Relaxed point defects in Tl3NdSe3 (P21/m)

Each is one defect in a periodic cell, named by the atoms that it adds and removes. Nearby atoms may have rearranged, and its site needn't be the most stable one. Unless it was free, the lattice is the bulk crystal's, which may come from another functional.

Se in place of one Nd atom (Nd7Se25Tl24, charge -3), loosely relaxed in r2SCAN+rVV10:
56
Lattice="8.861 -8.5824 -0.4417 -8.861 -8.5824 0.4417 -7.4553 0 -11.7196" pbc="T T T"
Tl -4.823 -9.724 -10.526
Tl -4.842 -5.232 -10.483
Tl -4.491 -14.199 -10.323
Se -2.645 -11.786 -10.276
Tl -0.612 -9.553 -10.305
Se -2.837 -7.499 -10.275
Tl -13.29 -9.304 -10.137
Tl -9.516 -13.966 -9.912
Se -11.513 -11.717 -9.882
Se -10.995 -7.429 -9.927
Tl -9.198 -9.721 -9.777
Tl -9.195 -5.195 -9.694
Tl -7.021 -11.953 -7.965
Tl 1.776 -7.401 -7.986
Tl -7.366 -7.541 -7.497
Se -5.298 -1.528 -7.501
Se -4.756 -9.663 -7.383
Nd -2.695 -7.485 -7.368
Nd -2.648 -3.073 -7.405
Se -4.726 -13.862 -7.267
Nd -2.669 -11.841 -7.344
Se -0.653 -9.623 -7.286
Se -0.65 -5.373 -7.338
Se -4.697 -5.344 -7.339
Tl -7.462 -3.512 -7.225
Se -9.025 -10.018 -6.837
Se -12.116 -8.837 -6.706
Se -9.622 -5.413 -6.702
Nd 4.201 -9.53 -5.05
Se 2.092 -7.471 -4.959
Se 2.074 -11.705 -4.763
Se -6.88 -7.439 -4.496
Nd -4.727 -13.939 -4.353
Se -6.804 -11.847 -4.363
Se -2.779 -11.691 -4.374
Nd -4.92 -9.631 -4.432
Se -2.844 -7.504 -4.443
Nd -4.845 -5.315 -4.403
Se -2.754 -3.239 -4.414
Tl -0.317 -9.562 -4.264
Tl -0.32 -5.355 -4.333
Tl -0.402 -13.866 -4.182
Se -2.667 -15.975 -4.046
Tl -9.209 -9.63 -3.893
Se 4.092 -9.649 -2.006
Tl 2.037 -7.516 -1.903
Tl 1.934 -3.15 -1.858
Tl 1.987 -11.797 -1.79
Se 4.052 -5.29 -1.839
Tl 6.211 -7.465 -1.585
Se -4.838 -9.557 -1.517
Tl -6.997 -7.437 -1.498
Se -4.811 -5.377 -1.489
Tl -2.719 -11.689 -1.204
Tl -2.728 -3.211 -1.228
Tl -2.621 -7.46 -1.087

Se in place of one Nd atom (Nd7Se25Tl24, charge -2, atomic moments summing to 0.6 μB), loosely relaxed in r2SCAN+rVV10:
56
Lattice="8.861 -8.5824 -0.4417 -8.861 -8.5824 0.4417 -7.4553 0 -11.7196" pbc="T T T"
Tl -4.809 -9.711 -10.552
Tl -4.855 -5.256 -10.519
Tl -4.405 -14.283 -10.371
Se -2.652 -11.802 -10.301
Tl -0.606 -9.57 -10.321
Se -2.804 -7.478 -10.286
Tl -13.258 -9.274 -10.202
Tl -9.503 -13.932 -9.883
Se -11.554 -11.729 -9.853
Se -10.877 -7.516 -9.918
Tl -9.137 -9.849 -9.82
Tl -9.172 -5.181 -9.756
Tl 1.735 -7.395 -7.981
Tl -7.322 -7.474 -7.55
Tl -7.041 -11.894 -7.462
Se -5.182 -1.409 -7.529
Nd -2.662 -11.839 -7.375
Se -4.748 -9.655 -7.391
Nd -2.716 -7.489 -7.384
Se -4.75 -5.349 -7.357
Nd -2.701 -3.153 -7.375
Se -4.746 -13.868 -7.309
Se -0.676 -9.607 -7.299
Se -0.695 -5.358 -7.302
Tl -7.41 -3.389 -7.285
Se -9.276 -9.873 -6.814
Se -9.535 -5.346 -6.759
Se -11.968 -8.785 -6.57
Nd 4.214 -9.545 -4.984
Se 2.092 -7.492 -4.96
Se 2.08 -11.686 -4.797
Se -6.898 -7.478 -4.537
Se -2.849 -7.492 -4.459
Nd -4.742 -13.949 -4.381
Se -6.835 -11.83 -4.405
Se -2.786 -11.713 -4.4
Nd -4.892 -9.624 -4.444
Nd -4.882 -5.332 -4.403
Se -2.762 -3.266 -4.404
Tl -0.339 -9.58 -4.271
Tl -0.357 -5.405 -4.283
Tl -0.368 -13.856 -4.225
Se -2.657 -15.958 -4.064
Tl -9.232 -9.64 -3.778
Se 4.117 -9.651 -1.986
Tl 2.014 -7.541 -1.916
Se 4.016 -5.3 -1.869
Tl 1.99 -11.797 -1.811
Tl 1.922 -3.153 -1.848
Tl 6.193 -7.442 -1.574
Se -4.846 -9.573 -1.534
Tl -7.03 -7.453 -1.532
Se -4.831 -5.407 -1.494
Tl -2.75 -11.725 -1.216
Tl -2.733 -3.256 -1.205
Tl -2.61 -7.486 -1.134

Se in place of one Tl atom (Nd8Se25Tl23, charge +3), relaxed in r2SCAN+rVV10:
56
Lattice="8.861 -8.5824 -0.4417 -8.861 -8.5824 0.4417 -7.4553 0 -11.7196" pbc="T T T"
Se -2.418 -7.497 -10.574
Tl -4.673 -14.034 -10.528
Tl -4.825 -9.764 -10.411
Tl -4.845 -5.262 -10.415
Se -2.623 -11.79 -10.301
Tl -0.283 -9.903 -10.331
Tl -13.536 -9.555 -10.085
Tl -9.142 -13.675 -9.889
Se -11.506 -11.815 -9.865
Tl -9.281 -9.691 -9.782
Se -11.321 -7.504 -9.791
Tl -9.262 -5.326 -9.765
Tl 1.798 -7.507 -8.075
Tl -7.107 -7.509 -7.503
Tl -7.051 -3.21 -7.451
Se -4.597 -13.973 -7.381
Tl -7.045 -11.805 -7.434
Nd -2.57 -11.795 -7.376
Se -4.619 -9.623 -7.364
Se -0.582 -9.623 -7.352
Se -4.625 -5.398 -7.363
Se -0.581 -5.39 -7.356
Nd -2.577 -3.23 -7.381
Se -4.601 -1.05 -7.381
Nd -2.582 -7.507 -7.204
Nd -11.349 -7.515 -6.869
Se -9.4 -9.702 -6.75
Se -9.399 -5.322 -6.738
Nd 4.068 -9.604 -4.961
Se 2.021 -7.51 -5.029
Se 2.054 -11.736 -4.827
Nd -4.791 -13.996 -4.52
Se -6.845 -7.512 -4.47
Se -6.797 -11.864 -4.37
Se -2.787 -11.817 -4.387
Nd -4.857 -9.672 -4.376
Se -2.77 -7.507 -4.395
Nd -4.862 -5.341 -4.378
Se -2.792 -3.204 -4.39
Se -2.737 -16.092 -4.28
Tl -0.373 -9.712 -4.33
Tl -0.371 -5.305 -4.328
Tl -0.372 -13.967 -4.15
Tl -9.231 -9.643 -3.705
Tl 1.316 -7.514 -2.158
Tl 1.809 -11.971 -1.855
Se 3.889 -9.463 -1.865
Se 3.885 -5.586 -1.877
Tl 1.879 -3.078 -1.826
Se -4.821 -9.682 -1.464
Tl -6.986 -7.509 -1.464
Se -4.833 -5.321 -1.47
Se 5.131 -7.527 -1.254
Tl -2.654 -11.749 -1.214
Tl -2.648 -3.276 -1.214
Tl -2.739 -7.499 -1.107

Se in place of one Tl atom (Nd8Se25Tl23, charge +1), loosely relaxed in r2SCAN+rVV10:
56
Lattice="8.861 -8.5824 -0.4417 -8.861 -8.5824 0.4417 -7.4553 0 -11.7196" pbc="T T T"
Tl -4.66 -5.438 -10.666
Tl -4.817 -14.016 -10.487
Tl -4.79 -9.45 -10.428
Se -2.8 -11.758 -10.306
Tl -0.532 -9.745 -10.337
Se -2.474 -7.487 -10.25
Tl -13.569 -9.679 -10.117
Tl -9.289 -13.863 -9.768
Se -11.453 -11.801 -9.787
Tl -9.354 -9.638 -9.819
Se -11.495 -7.498 -9.801
Tl -9.444 -5.317 -9.842
Tl 1.72 -7.595 -8.155
Tl -7.102 -11.78 -7.489
Tl -7.113 -7.48 -7.517
Tl -7.082 -3.269 -7.517
Nd -2.67 -11.792 -7.388
Se -4.734 -13.983 -7.268
Se -0.593 -9.688 -7.299
Se -4.671 -9.608 -7.333
Nd -2.571 -7.498 -7.336
Se -4.632 -5.373 -7.338
Nd -2.577 -3.236 -7.33
Se -4.685 -1.085 -7.322
Se -0.531 -5.38 -7.146
Nd -11.485 -7.506 -6.882
Se -9.47 -9.64 -6.776
Se -9.508 -5.334 -6.824
Se 1.985 -11.801 -4.869
Nd 4.005 -9.705 -4.866
Se 1.996 -7.461 -4.748
Se -6.837 -11.786 -4.454
Se -6.886 -7.496 -4.466
Se -2.821 -16.099 -4.364
Se -2.773 -11.75 -4.412
Nd -4.865 -9.609 -4.362
Se -2.791 -7.482 -4.366
Nd -4.87 -5.373 -4.389
Nd -4.756 -13.843 -4.283
Tl -0.484 -9.712 -4.27
Se -2.82 -3.207 -4.35
Tl -0.377 -13.963 -4.225
Tl -0.421 -5.282 -4.083
Tl -9.22 -9.641 -3.744
Se 2.012 -8.49 -2.564
Se 4.149 -9.349 -1.884
Se 4.116 -5.282 -1.862
Tl 1.94 -3.243 -1.876
Tl 1.911 -11.802 -1.827
Tl 6.329 -7.173 -1.646
Se -4.83 -9.629 -1.447
Tl -6.981 -7.546 -1.428
Se -4.851 -5.372 -1.449
Tl -2.682 -11.752 -1.175
Tl -2.703 -7.528 -1.169
Tl -2.844 -3.277 -1.174

Se in place of one Tl atom (Nd8Se25Tl23, charge +2, atomic moments summing to 0.6 μB), relaxed in r2SCAN+rVV10:
56
Lattice="8.861 -8.5824 -0.4417 -8.861 -8.5824 0.4417 -7.4553 0 -11.7196" pbc="T T T"
Tl -4.664 -14.013 -10.543
Tl -4.783 -9.739 -10.424
Se -2.419 -7.498 -10.373
Tl -4.805 -5.304 -10.422
Se -2.603 -11.788 -10.291
Tl -0.297 -9.858 -10.316
Tl -13.535 -9.566 -10.098
Tl -9.167 -13.72 -9.877
Se -11.503 -11.816 -9.858
Tl -9.298 -9.691 -9.809
Se -11.339 -7.502 -9.817
Tl -9.27 -5.327 -9.791
Tl 1.801 -7.507 -8.062
Tl -7.045 -11.799 -7.456
Tl -7.094 -7.511 -7.512
Tl -7.05 -3.22 -7.467
Se -4.608 -13.965 -7.381
Nd -2.569 -11.801 -7.369
Se -4.617 -9.632 -7.359
Se -4.623 -5.392 -7.358
Nd -2.576 -3.227 -7.377
Se -4.611 -1.057 -7.382
Se -0.568 -9.64 -7.312
Se -0.57 -5.377 -7.319
Nd -2.57 -7.511 -7.229
Nd -11.369 -7.515 -6.883
Se -9.404 -9.691 -6.784
Se -9.402 -5.336 -6.77
Se 2.03 -7.512 -5.021
Se 2.048 -11.762 -4.869
Nd 4.065 -9.622 -4.937
Nd -4.796 -13.981 -4.495
Se -6.836 -7.512 -4.485
Se -6.808 -11.838 -4.413
Se -2.777 -11.812 -4.391
Nd -4.844 -9.667 -4.381
Se -2.762 -7.507 -4.398
Nd -4.849 -5.349 -4.382
Se -2.778 -3.211 -4.4
Se -2.754 -16.091 -4.335
Tl -0.354 -9.703 -4.29
Tl -0.353 -5.314 -4.289
Tl -0.383 -13.983 -4.171
Tl -9.239 -9.629 -3.731
Tl 1.505 -7.52 -2.109
Tl 1.754 -11.994 -1.883
Se 3.907 -9.673 -1.906
Se 3.878 -5.379 -1.909
Tl 1.814 -3.031 -1.849
Se -4.806 -9.652 -1.471
Tl -6.961 -7.506 -1.473
Se -4.822 -5.336 -1.475
Tl -2.677 -11.773 -1.214
Tl -2.653 -3.259 -1.227
Tl -2.708 -7.486 -1.132
Se 4.902 -7.525 -1.107

Nd in place of one Se atom (Nd9Se23Tl24, charge +1, atomic moments summing to 0.8 μB), relaxed in r2SCAN+rVV10:
56
Lattice="8.861 -8.5824 -0.4417 -8.861 -8.5824 0.4417 -7.4553 0 -11.7196" pbc="T T T"
Nd -11.821 -8.292 -10.952
Tl -4.874 -9.668 -10.52
Tl -4.833 -5.176 -10.465
Tl -0.65 -9.692 -10.367
Se -2.767 -11.872 -10.298
Se -2.761 -7.438 -10.342
Tl -4.629 -14.193 -10.158
Tl -5.654 -1.311 -10.089
Tl -9.634 -13.679 -10.024
Se -11.681 -11.208 -9.861
Tl -8.979 -9.762 -9.758
Tl -9.862 -5.698 -9.765
Tl 1.713 -7.434 -7.872
Tl -7.099 -7.39 -7.579
Tl -7.089 -11.802 -7.535
Nd -2.593 -7.449 -7.472
Nd -2.614 -11.777 -7.393
Se -4.659 -9.605 -7.439
Se -0.634 -5.256 -7.401
Tl -7.149 -3.268 -7.407
Se -0.599 -9.632 -7.328
Se -4.631 -5.293 -7.276
Nd -2.628 -3.096 -7.343
Se -4.684 -13.906 -7.229
Se -4.705 -0.974 -7.243
Se -9.451 -9.56 -6.791
Se -9.476 -5.338 -6.83
Nd -11.497 -7.466 -6.745
Se 2.023 -7.492 -4.786
Se 2.079 -11.857 -4.679
Nd 4.019 -9.665 -4.702
Nd -4.869 -9.632 -4.548
Se -2.738 -7.54 -4.513
Se -6.83 -7.445 -4.516
Se -6.864 -11.765 -4.38
Se -2.788 -11.766 -4.432
Se -2.75 -3.191 -4.376
Se -2.785 -16.048 -4.329
Nd -4.845 -13.895 -4.276
Tl -0.271 -9.714 -4.281
Nd -4.75 -5.376 -4.296
Tl -0.309 -5.306 -4.321
Tl -0.342 -13.91 -4.205
Tl -9.205 -9.625 -3.747
Se 4.182 -9.714 -1.809
Se 4.128 -5.254 -1.808
Tl 1.977 -3.136 -1.772
Se -4.714 -9.667 -1.655
Tl -2.019 -7.538 -1.694
Tl 2.087 -7.511 -1.724
Tl -7.05 -7.495 -1.551
Tl 6.218 -7.489 -1.553
Tl 2.227 -12.013 -1.544
Tl -2.544 -11.769 -1.359
Se -4.516 -5.782 -1.291
Tl -2.539 -3.327 -1.063

Nd in place of one Se atom (Nd9Se23Tl24, charge +3), loosely relaxed in r2SCAN+rVV10:
56
Lattice="8.861 -8.5824 -0.4417 -8.861 -8.5824 0.4417 -7.4553 0 -11.7196" pbc="T T T"
Tl -4.58 -13.765 -10.59
Tl -4.681 -9.671 -10.595
Tl -4.752 -5.477 -10.634
Se -2.488 -7.533 -10.298
Se -2.342 -11.664 -10.247
Tl -13.548 -9.753 -10.143
Tl -0.178 -9.496 -10.11
Tl -9.39 -9.66 -9.919
Se -11.528 -7.502 -9.883
Tl -9.287 -5.427 -9.882
Se -11.412 -11.937 -9.841
Tl -9.15 -14.03 -9.705
Tl 2.169 -7.466 -7.949
Tl -7.121 -3.288 -7.568
Tl -7.111 -11.755 -7.524
Tl -7.137 -7.55 -7.454
Nd -2.874 -7.508 -7.481
Se -4.642 -13.903 -7.391
Nd -2.543 -11.832 -7.376
Nd -2.652 -3.187 -7.413
Se -4.708 -1.074 -7.406
Se -4.672 -9.75 -7.309
Se -4.73 -5.316 -7.333
Se -0.689 -5.378 -7.08
Se -0.624 -9.566 -7.038
Nd -11.448 -7.516 -6.977
Se -9.483 -9.669 -6.85
Se -9.441 -5.408 -6.807
Nd 0.08 -7.428 -5.325
Se 1.959 -11.856 -4.948
Nd 3.941 -9.664 -4.886
Se -2.896 -16.119 -4.452
Se -6.876 -11.814 -4.458
Nd -4.836 -13.927 -4.431
Se -2.77 -11.923 -4.374
Se -6.743 -7.537 -4.356
Se -2.681 -7.494 -4.368
Nd -4.824 -5.346 -4.351
Se -2.87 -3.078 -4.428
Nd -4.806 -9.694 -4.332
Tl -0.349 -14.16 -4.192
Tl -0.447 -10.323 -3.791
Tl -9.218 -9.503 -3.812
Tl -0.579 -4.607 -3.586
Tl 1.831 -7.442 -2.548
Se 3.716 -9.544 -1.984
Se 3.852 -5.483 -1.965
Tl 1.948 -11.988 -1.853
Tl 2.014 -3.103 -1.815
Tl 6.058 -7.563 -1.678
Se -4.564 -5.246 -1.462
Se -4.595 -9.743 -1.445
Tl -6.631 -7.501 -1.248
Tl -2.727 -12.088 -1.064
Tl -2.521 -7.509 -1.144
Tl -2.775 -2.849 -1.094

Nd in place of one Se atom (Nd9Se23Tl24, charge +5), relaxed in r2SCAN+rVV10:
56
Lattice="8.861 -8.5824 -0.4417 -8.861 -8.5824 0.4417 -7.4553 0 -11.7196" pbc="T T T"
Tl -4.293 -5.573 -10.888
Tl -4.619 -9.433 -10.528
Nd -12.271 -8.793 -10.371
Tl -5.284 -12.878 -10.306
Se -2.299 -11.701 -10.285
Se -2.281 -7.538 -10.284
Tl -0.099 -9.579 -10.191
Se -11.208 -11.523 -10.018
Tl -9.119 -13.892 -9.947
Tl -5.769 -2.866 -9.913
Tl -8.483 -10.012 -9.762
Tl -10.7 -5.8 -9.529
Se -4.432 -0.723 -8.056
Tl 1.835 -7.316 -8.011
Tl -7.036 -7.344 -7.58
Se -4.605 -5.166 -7.582
Se -4.421 -13.911 -7.495
Nd -2.477 -3.049 -7.5
Tl -6.937 -11.792 -7.35
Se -4.574 -9.519 -7.357
Nd -2.505 -7.367 -7.394
Se -0.538 -5.206 -7.364
Nd -2.501 -11.63 -7.287
Tl -7.348 -3.116 -7.198
Se -0.505 -9.474 -7.144
Se -9.313 -9.522 -6.937
Se -9.348 -5.22 -6.681
Nd -11.228 -7.392 -6.599
Se 2.089 -7.385 -4.987
Se 2.005 -11.746 -4.784
Nd 3.992 -9.584 -4.76
Nd -4.862 -5.245 -4.765
Se -2.855 -3.109 -4.569
Se -6.752 -11.75 -4.452
Se -6.829 -7.368 -4.469
Nd -4.723 -13.857 -4.426
Se -2.735 -11.639 -4.4
Nd -4.836 -9.51 -4.405
Se -2.815 -7.307 -4.35
Se -2.732 -16.111 -4.308
Tl -0.329 -5.211 -4.298
Tl -0.371 -13.88 -4.068
Tl -0.36 -9.443 -4.149
Tl -9.187 -9.755 -3.84
Tl 1.99 -7.346 -1.999
Se 4.389 -5.386 -1.99
Tl 1.535 -11.595 -1.866
Se 3.903 -9.737 -1.923
Tl 2.063 -3.417 -1.885
Tl 6.307 -7.748 -1.607
Tl -7.472 -7.834 -1.546
Se -4.862 -9.673 -1.407
Tl -2.645 -7.476 -1.407
Tl -2.484 -11.739 -1.322
Tl -3.371 -3.72 -1.16
Se -5.421 -6.249 0.009

Nd in place of one Se atom (Nd9Se23Tl24, charge -1), relaxed in r2SCAN+rVV10:
56
Lattice="8.861 -8.5824 -0.4417 -8.861 -8.5824 0.4417 -7.4553 0 -11.7196" pbc="T T T"
Nd -11.151 -8.079 -11.47
Tl -7.838 -7.613 -11.159
Tl -4.851 -9.507 -10.568
Tl -5.118 -5.467 -10.568
Tl -4.786 -14.165 -10.371
Tl -0.648 -9.595 -10.423
Se -2.692 -7.302 -10.353
Se -2.679 -11.903 -10.321
Se -11.658 -10.645 -9.95
Tl -8.906 -14.043 -9.866
Tl -8.764 -10.496 -9.906
Tl -14.212 -9.084 -9.866
Tl -10.091 -5.732 -9.607
Tl 1.645 -7.457 -7.89
Tl -7.148 -7.456 -7.642
Nd -2.645 -3.093 -7.556
Se -4.696 -9.601 -7.457
Tl -7.064 -11.832 -7.426
Nd -2.653 -11.776 -7.39
Se -0.645 -9.631 -7.369
Nd -2.619 -7.442 -7.448
Tl -7.157 -3.264 -7.419
Se -4.685 -13.957 -7.33
Se -4.664 -5.298 -7.347
Se -0.651 -5.256 -7.343
Se -4.757 -1.002 -7.314
Nd -11.515 -7.533 -6.854
Se -9.451 -9.596 -6.837
Se -9.524 -5.335 -6.769
Se 1.981 -7.541 -4.923
Nd 4.02 -9.689 -4.768
Se 2.047 -11.849 -4.721
Nd -4.899 -9.597 -4.519
Se -2.779 -7.544 -4.497
Se -6.87 -7.422 -4.504
Se -2.767 -3.199 -4.542
Se -2.829 -16.039 -4.422
Nd -4.919 -13.908 -4.367
Se -6.911 -11.77 -4.412
Se -2.863 -11.776 -4.414
Nd -4.764 -5.379 -4.359
Tl -0.403 -13.884 -4.163
Tl -0.427 -9.663 -4.229
Tl -0.419 -5.376 -4.234
Tl -9.216 -9.628 -3.827
Se 4.253 -9.697 -1.874
Tl 1.853 -7.667 -1.937
Se 3.771 -5.363 -1.892
Tl 1.67 -3.186 -1.765
Tl 2.217 -11.905 -1.558
Se -5.068 -9.711 -1.631
Tl 6.092 -7.343 -1.57
Tl -7.109 -7.415 -1.527
Se -4.589 -5.692 -1.369
Tl -2.521 -3.453 -1.116
Tl -2.97 -11.888 -1.008

Nd in place of one Se atom (Nd9Se23Tl24, charge -3), relaxed in r2SCAN+rVV10:
56
Lattice="8.861 -8.5824 -0.4417 -8.861 -8.5824 0.4417 -7.4553 0 -11.7196" pbc="T T T"
Nd -11.331 -8.216 -11.21
Tl -5.081 -9.561 -10.562
Tl -4.815 -4.904 -10.499
Tl -0.722 -9.789 -10.417
Se -2.887 -7.406 -10.357
Se -3.02 -11.732 -10.31
Tl -4.504 -14.52 -10.221
Tl -8.559 -10.13 -10.205
Tl -9.514 -13.801 -10.074
Se -11.48 -11.154 -9.867
Tl -14.161 -9.633 -9.848
Tl -9.844 -5.46 -9.805
Tl 1.698 -7.488 -7.915
Tl -7.201 -7.394 -7.66
Tl -7.132 -11.813 -7.59
Nd -2.674 -7.456 -7.474
Tl -7.169 -3.206 -7.507
Nd -2.704 -11.756 -7.426
Se -4.76 -9.589 -7.38
Se -0.673 -9.63 -7.382
Se -0.65 -5.304 -7.427
Nd -2.577 -3.103 -7.381
Se -4.707 -13.967 -7.252
Se -4.647 -5.242 -7.293
Se -4.704 -1.038 -7.242
Nd -11.516 -7.512 -6.868
Se -9.426 -9.552 -6.802
Se -9.541 -5.3 -6.798
Se 2.008 -7.517 -4.803
Nd 4.004 -9.683 -4.705
Se 2.056 -11.852 -4.591
Se -2.784 -7.543 -4.496
Se -6.866 -7.414 -4.511
Se -2.8 -16.062 -4.385
Se -6.883 -11.805 -4.422
Se -2.841 -11.728 -4.444
Nd -4.91 -9.6 -4.446
Se -2.749 -3.204 -4.395
Nd -4.857 -13.907 -4.297
Nd -4.774 -5.38 -4.29
Tl -0.384 -13.863 -4.196
Tl -0.387 -5.426 -4.224
Tl -0.363 -9.62 -4.134
Tl -9.177 -9.585 -3.797
Se 4.16 -9.736 -1.816
Se 4.12 -5.203 -1.833
Tl 1.69 -3.313 -1.808
Tl 2.092 -7.421 -1.651
Se -5.129 -9.753 -1.542
Tl 6.129 -7.486 -1.507
Tl 2.171 -12.062 -1.383
Tl -7.131 -7.364 -1.431
Tl -2.583 -11.568 -1.266
Se -4.539 -5.773 -1.318
Tl -2.555 -3.41 -1.05
Tl -1.001 -7.809 -0.739

Nd in place of one Se atom (Nd9Se23Tl24, charge +2, atomic moments summing to 0.4 μB), loosely relaxed in r2SCAN+rVV10:
56
Lattice="8.861 -8.5824 -0.4417 -8.861 -8.5824 0.4417 -7.4553 0 -11.7196" pbc="T T T"
Tl -4.759 -9.524 -10.49
Tl -4.562 -5.421 -10.512
Tl -6.932 -3.122 -10.525
Se -2.784 -11.841 -10.312
Tl -0.599 -9.755 -10.257
Se -2.466 -7.455 -10.257
Nd -12.973 -9.677 -10.101
Tl -12.724 -5.973 -10.088
Tl -9.344 -5.322 -9.971
Tl -9.065 -13.994 -9.792
Se -11.224 -11.785 -9.816
Tl -9.553 -8.811 -9.779
Tl 1.794 -7.441 -8
Tl -7.039 -11.654 -7.554
Se -4.54 -0.952 -7.61
Tl -6.988 -7.384 -7.519
Se -4.627 -13.926 -7.372
Nd -2.628 -11.738 -7.366
Se -0.553 -9.651 -7.272
Se -4.614 -9.534 -7.279
Nd -2.51 -7.441 -7.325
Se -4.531 -5.259 -7.318
Tl -7.096 -3.221 -7.308
Nd -2.444 -3.145 -7.297
Se -0.5 -5.291 -7.224
Se -9.414 -5.26 -6.899
Se -9.374 -9.495 -6.811
Nd -11.379 -7.382 -6.743
Se 2.03 -7.458 -4.976
Se 2.098 -11.753 -4.83
Nd 4.029 -9.575 -4.821
Se -6.827 -11.667 -4.456
Se -2.77 -15.998 -4.384
Nd -4.869 -13.844 -4.39
Se -2.797 -11.722 -4.39
Se -6.771 -7.382 -4.439
Nd -4.723 -5.281 -4.362
Se -2.714 -3.076 -4.398
Tl -0.32 -13.823 -4.252
Nd -4.806 -9.549 -4.339
Se -2.69 -7.464 -4.348
Tl -0.302 -9.638 -4.208
Tl -0.299 -5.277 -4.187
Tl -9.142 -9.51 -3.745
Se 4.079 -9.551 -1.945
Tl 1.898 -7.472 -1.927
Se 4.029 -5.298 -1.909
Tl 1.823 -3.289 -1.937
Tl 2.077 -11.781 -1.751
Tl 6.201 -7.43 -1.597
Tl -7.022 -7.213 -1.473
Se -4.634 -5.328 -1.439
Se -4.901 -9.488 -1.267
Tl -2.515 -7.45 -1.282
Tl -2.688 -11.738 -1.196
Tl -2.633 -3.066 -1.205

Nd in place of one Se atom (Nd9Se23Tl24, charge +4, atomic moments summing to 0.4 μB), loosely relaxed in r2SCAN+rVV10:
56
Lattice="8.861 -8.5824 -0.4417 -8.861 -8.5824 0.4417 -7.4553 0 -11.7196" pbc="T T T"
Tl -4.447 -5.548 -10.771
Tl -4.652 -9.438 -10.516
Nd -12.359 -8.851 -10.371
Tl -5.345 -12.903 -10.305
Se -2.373 -11.659 -10.273
Se -2.345 -7.493 -10.285
Tl -0.199 -9.549 -10.207
Tl -9.19 -13.819 -9.961
Se -11.415 -11.63 -9.997
Tl -8.944 -9.708 -9.953
Tl -5.917 -2.635 -10.043
Tl -10.79 -5.81 -9.526
Tl 1.862 -7.292 -8.052
Se -4.45 -0.766 -7.921
Tl -6.998 -7.429 -7.552
Se -4.384 -13.918 -7.496
Se -4.591 -5.249 -7.502
Nd -2.512 -3.089 -7.487
Tl -6.977 -11.686 -7.424
Nd -2.458 -7.389 -7.376
Se -0.515 -5.196 -7.377
Nd -2.445 -11.662 -7.279
Se -4.506 -9.547 -7.347
Se -0.446 -9.505 -7.172
Tl -7.268 -3.213 -7.233
Se -9.322 -9.579 -6.952
Se -9.306 -5.266 -6.666
Nd -11.207 -7.42 -6.605
Se 2.103 -7.382 -5.027
Se 2.043 -11.787 -4.795
Nd 4 -9.594 -4.829
Nd -4.806 -5.296 -4.699
Se -2.834 -3.124 -4.547
Nd -4.708 -13.864 -4.427
Se -6.693 -11.73 -4.422
Se -2.663 -11.69 -4.38
Nd -4.735 -9.536 -4.398
Se -6.772 -7.431 -4.426
Se -2.731 -7.326 -4.364
Se -2.717 -16.122 -4.308
Tl -0.285 -5.194 -4.313
Tl -0.325 -9.455 -4.167
Tl -0.304 -13.94 -4.062
Tl -9.159 -9.772 -3.858
Se 3.9 -9.701 -1.965
Tl 1.968 -7.332 -2.02
Se 4.336 -5.398 -1.976
Tl 1.548 -11.557 -1.873
Tl 2.162 -3.313 -1.871
Tl 6.281 -7.718 -1.597
Tl -7.376 -7.966 -1.5
Se -4.627 -9.641 -1.426
Tl -2.458 -11.817 -1.291
Tl -2.559 -7.326 -1.331
Tl -3.396 -3.675 -1.127
Se -5.421 -6.221 -0.046

Nd in place of one Se atom (Nd9Se23Tl24, charge -2, atomic moments summing to 0.4 μB), relaxed in r2SCAN+rVV10:
56
Lattice="8.861 -8.5824 -0.4417 -8.861 -8.5824 0.4417 -7.4553 0 -11.7196" pbc="T T T"
Nd -11.192 -8.074 -11.378
Tl -7.881 -7.6 -11.277
Tl -4.852 -9.489 -10.556
Tl -5.241 -5.462 -10.591
Tl -0.646 -9.583 -10.439
Se -2.74 -7.264 -10.36
Tl -4.661 -14.348 -10.343
Se -2.678 -11.831 -10.328
Tl -8.694 -10.441 -9.967
Tl -14.292 -9.374 -9.995
Tl -8.91 -14.024 -9.889
Se -11.61 -10.693 -9.928
Tl -10.037 -5.699 -9.613
Tl 1.677 -7.465 -7.958
Tl -7.18 -7.446 -7.634
Nd -2.635 -7.433 -7.462
Tl -7.156 -3.249 -7.454
Nd -2.639 -3.092 -7.534
Tl -7.086 -11.804 -7.429
Nd -2.658 -11.764 -7.405
Se -4.705 -9.592 -7.434
Se -0.65 -9.616 -7.383
Se -0.647 -5.258 -7.359
Se -4.701 -13.942 -7.327
Se -4.672 -5.279 -7.345
Se -4.762 -1.013 -7.328
Nd -11.545 -7.53 -6.886
Se -9.457 -9.574 -6.814
Se -9.532 -5.328 -6.766
Se 1.984 -7.541 -4.974
Nd 4.028 -9.684 -4.784
Se 2.053 -11.842 -4.679
Nd -4.899 -9.59 -4.483
Se -2.78 -7.535 -4.507
Se -6.867 -7.418 -4.465
Se -2.76 -3.2 -4.535
Se -2.833 -16.026 -4.434
Nd -4.921 -13.904 -4.363
Se -6.912 -11.757 -4.416
Se -2.865 -11.77 -4.418
Nd -4.771 -5.373 -4.351
Tl -0.386 -13.893 -4.162
Tl -0.421 -9.652 -4.242
Tl -0.403 -5.378 -4.239
Tl -9.218 -9.598 -3.81
Tl 1.886 -7.713 -1.957
Se 4.314 -9.711 -1.885
Se 3.74 -5.351 -1.89
Tl 1.621 -3.196 -1.746
Se -5.085 -9.714 -1.589
Tl 6.067 -7.31 -1.558
Tl 2.271 -11.92 -1.484
Tl -7.101 -7.376 -1.431
Se -4.55 -5.695 -1.365
Tl -2.967 -11.859 -0.975
Tl -2.482 -3.468 -1.047
